Relaxed surfaces of SbHfAgSe4 (P4122)

Miller indices refer to the conventional cell with roughly a = 8.1 Å, c = 11.4 Å. A slab's termination, or an adsorbate's site, needn't be the most stable one. Unless it was free, the lattice is the bulk crystal's, which may come from another functional.

A (100) slab (8 Ag, 8 Hf, 8 Sb and 32 Se atoms), relaxed in r2SCAN:
56
Lattice="8.1295 0 0 0 11.2998 0 0 0 31.2591" pbc="T T F"
Se 5.967 8.51 7.587
Se 2.273 8.423 7.683
Sb 5.991 5.96 7.762
Sb 0.374 8.734 9.396
Se 0.394 0.107 9.452
Hf 4.081 8.681 9.527
Se 7.801 5.582 9.594
Se 4.161 5.819 9.631
Se 4.162 11.239 9.723
Ag 1.963 4.447 9.792
Ag 6.453 0.212 11.043
Hf 2.126 0.033 11.383
Se 5.956 8.261 11.468
Se 2.172 8.643 11.459
Se 2.157 2.687 11.644
Se 6 2.932 11.648
Hf 6.043 5.674 11.651
Se 7.932 5.668 13.44
Se 0.272 11.265 13.417
Se 3.966 0.137 13.498
Hf 4.108 2.819 13.537
Se 4.123 5.494 13.477
Sb 8.079 2.85 13.555
Ag 2.01 7.078 13.62
Ag 6.139 9.851 13.551
Se 5.989 2.816 15.419
Se 2.168 2.873 15.402
Sb 2.1 0.076 15.55
Sb 6.03 5.726 15.709
Se 2.14 8.466 15.84
Se 5.962 8.523 15.857
Ag 6.119 1.428 17.639
Ag 1.991 4.201 17.708
Sb 0.051 8.5 17.704
Hf 4.022 8.468 17.722
Se 0.197 0.018 17.82
Se 7.857 5.615 17.842
Se 4.164 5.787 17.762
Se 4.007 11.144 17.782
Hf 2.086 0.024 19.608
Se 5.973 8.337 19.615
Se 2.13 8.582 19.611
Se 2.174 2.611 19.791
Se 5.958 2.993 19.8
Hf 6.003 5.683 19.876
Ag 1.677 5.862 20.216
Se 3.967 5.589 21.536
Ag 6.166 10.097 21.467
Se 3.969 0.169 21.628
Hf 4.049 3.031 21.732
Se 0.328 11.232 21.665
Se 7.735 5.756 21.807
Sb 7.755 3.084 21.863
Sb 2.139 0.31 23.497
Se 5.857 2.773 23.577
Se 2.162 2.86 23.672

A (100) slab (8 Ag, 8 Hf, 8 Sb and 32 Se atoms), relaxed in r2SCAN:
56
Lattice="8.1295 0 0 0 11.2998 0 0 0 31.801" pbc="T T F"
Se 2.704 2.85 7.511
Sb 2.346 0.478 7.85
Se 2.358 8.167 8.06
Ag 2.003 4.172 9.59
Se 0.472 0.202 9.722
Sb 0.307 8.191 9.665
Se 4.055 10.975 9.896
Se 7.984 5.647 9.958
Se 4.139 5.758 10.024
Hf 3.718 8.275 10.216
Ag 6.225 1.034 10.298
Se 5.943 8.419 11.649
Hf 6.04 5.821 11.727
Hf 2.102 0.213 11.793
Se 2.212 2.789 11.894
Se 6.042 3.06 11.896
Se 1.811 8.612 11.87
Se 0.21 0.065 13.592
Se 4.014 0.142 13.654
Hf 4.121 2.792 13.789
Sb 8.077 2.868 13.793
Se 4.194 5.507 13.792
Se 7.81 5.759 13.806
Ag 6.168 9.859 13.867
Ag 2.007 6.892 14.043
Se 6.028 2.769 15.632
Se 2.222 2.843 15.694
Sb 2.116 0.086 15.933
Sb 6.014 5.736 15.868
Se 5.907 8.493 16.107
Se 2.102 8.419 16.169
Ag 6.123 1.242 17.758
Ag 1.961 4.209 17.934
Se 0.319 0.109 17.995
Hf 4.008 8.442 18.012
Sb 0.053 8.518 18.008
Se 3.935 11.157 18.009
Se 4.116 5.792 18.147
Se 7.92 5.714 18.209
Se 6.318 2.962 19.931
Se 5.917 8.439 19.907
Se 2.088 8.71 19.905
Hf 6.027 5.863 20.008
Hf 2.089 0.171 20.074
Se 2.187 2.769 20.152
Ag 1.904 6.683 21.503
Hf 4.412 2.625 21.585
Se 3.99 0.108 21.777
Se 0.145 11.297 21.843
Se 4.075 5.325 21.905
Sb 7.823 2.541 22.136
Se 7.658 5.852 22.079
Ag 6.127 9.822 22.211
Se 5.772 2.517 23.741
Sb 5.783 6.128 23.951
Se 5.426 8.5 24.29

A (001) slab (8 Ag, 8 Hf, 8 Sb and 32 Se atoms), relaxed in r2SCAN with the first 26 atoms held:
56
Lattice="8.1295 0 0 0 16.2591 0 0 0 26.2998" pbc="T T F"
Se 5.977 4.112 11.596
Se 5.977 12.241 11.596
Sb 0 6.031 11.737
Hf 4.065 5.982 11.737
Se 2.155 7.859 11.707
Hf 4.065 14.111 11.737
Sb 0 14.16 11.737
Se 2.155 15.988 11.707
Se 5.975 7.859 11.768
Se 5.975 15.988 11.768
Se 2.152 4.112 11.879
Se 2.152 12.241 11.879
Ag 6.168 1.961 13.15
Ag 6.168 10.091 13.15
Se 4.018 5.977 14.42
Se 4.018 14.107 14.42
Se 0.271 2.155 14.532
Se 0.271 10.285 14.532
Sb 2.099 0 14.562
Hf 2.148 4.065 14.562
Se 0.271 5.975 14.593
Sb 2.099 8.13 14.562
Hf 2.148 12.194 14.562
Se 0.271 14.104 14.593
Se 4.018 2.152 14.704
Se 4.018 10.282 14.704
Se 4.073 10.502 8.322
Se 4.282 2.099 8.615
Ag 2.23 12.483 8.741
Se 7.937 2.358 8.82
Se 8.044 13.721 8.83
Se 7.781 6.055 8.86
Se 7.756 10.141 8.889
Sb 6.194 0.401 9.082
Hf 5.949 4.105 9.12
Se 3.991 5.801 9.131
Sb 6.068 8.201 9.054
Hf 5.938 12.141 9.094
Se 4.279 14.219 9.102
Ag 2.084 9.985 10.057
Ag 2.095 1.946 10.184
Ag 6.159 14.191 16.1
Ag 6.296 6.054 16.258
Sb 7.819 2.039 17.243
Hf 4.028 2.052 17.181
Se 2.182 3.967 17.224
Hf 4.076 10.295 17.178
Se 2.258 12.146 17.183
Sb 7.852 10.235 17.252
Se 2.226 0.213 17.372
Ag 3.685 6.11 17.352
Se 5.963 0.243 17.477
Se 2.343 8.334 17.452
Se 5.987 8.415 17.52
Se 6.012 12.043 17.695
Se 5.898 3.896 17.783

A (111) slab (12 Ag, 12 Hf, 12 Sb and 48 Se atoms), relaxed in r2SCAN with the first 35 atoms held:
84
Lattice="11.4969 0 0 5.7484 12.6779 0 0 0 29.9646" pbc="T T F"
Se 12.883 4.223 11.814
Sb 7.233 10.656 11.941
Sb 4.264 4.274 12.025
Se 10.111 10.454 12.024
Se 7.081 4.142 12.217
Ag 14.471 8.724 12.624
Se 1.332 0.628 13.03
Sb 10.013 0.496 13.222
Se 10.111 6.993 13.223
Sb 7.233 6.792 13.306
Se 7.134 0.547 13.434
Se 4.416 6.714 13.526
Ag 11.497 4.857 13.994
Se 7.464 9.406 14.465
Hf 10.142 9.368 14.472
Hf 7.104 2.955 14.618
Se 12.816 9.481 14.563
Se 9.781 2.972 14.652
Se 4.429 3.095 14.655
Ag 2.774 1.082 15.185
Se 10.178 11.746 15.716
Se 15.53 11.87 15.719
Se 7.068 5.36 15.807
Hf 12.852 11.886 15.753
Se 13.212 5.436 15.906
Hf 4.393 5.473 15.899
Ag 5.748 9.984 16.377
Se 10.165 8.127 16.845
Se 7.134 1.616 16.937
Sb 10.013 1.668 17.149
Se 4.363 7.848 17.148
Sb 12.981 8.049 17.065
Se 1.332 1.536 17.341
Ag 8.723 6.117 17.747
Se 12.829 10.699 18.153
Se 15.79 9.811 7.873
Se 7.017 3.186 7.96
Sb 4.607 3.235 8.159
Se 12.644 3.194 8.303
Sb 12.847 9.596 8.333
Se 10.114 9.558 8.452
Se 13.193 12.001 9.191
Ag 9.656 11.951 9.301
Se 6.914 12.105 9.287
Se 3.908 5.617 9.412
Se 10.19 5.83 9.363
Ag 5.141 7.997 9.455
Hf 12.714 5.335 9.614
Hf 15.801 11.681 9.554
Ag 8.509 3.841 9.984
Se 3.986 1.761 10.412
Se 10.028 1.582 10.527
Hf 1.158 1.752 10.491
Se 12.86 8.032 10.506
Hf 10.092 8.085 10.641
Se 7.419 8.026 10.767
Ag 11.613 12.579 11.242
Se 15.921 10.652 11.861
Se 4.454 4.359 18.281
Sb 10.055 10.591 18.341
Se 10.285 4.218 18.419
Sb 13.169 4.173 18.449
Se 7.145 10.793 18.387
Ag 5.78 2.211 19.221
Se 13.204 6.816 19.568
Se 4.036 0.333 19.831
Se 10.076 0.632 19.812
Hf 4.406 6.728 19.764
Se 7.127 6.856 19.789
Hf 1.228 0.492 19.86
Ag 14.304 11.092 20.359
Hf 6.97 9.578 20.563
Hf 10.154 3.231 20.751
Ag 10.85 6.791 20.785
Se 4.471 9.079 20.877
Se 9.656 9.222 20.854
Se 1.306 2.818 20.998
Se 7.529 2.891 21.042
Se 4.397 5.255 21.822
Sb 7.04 5.25 21.951
Se 6.933 11.651 21.979
Sb 10.374 11.622 22.123
Se 12.777 11.646 22.373
Se 10.096 5.041 22.469
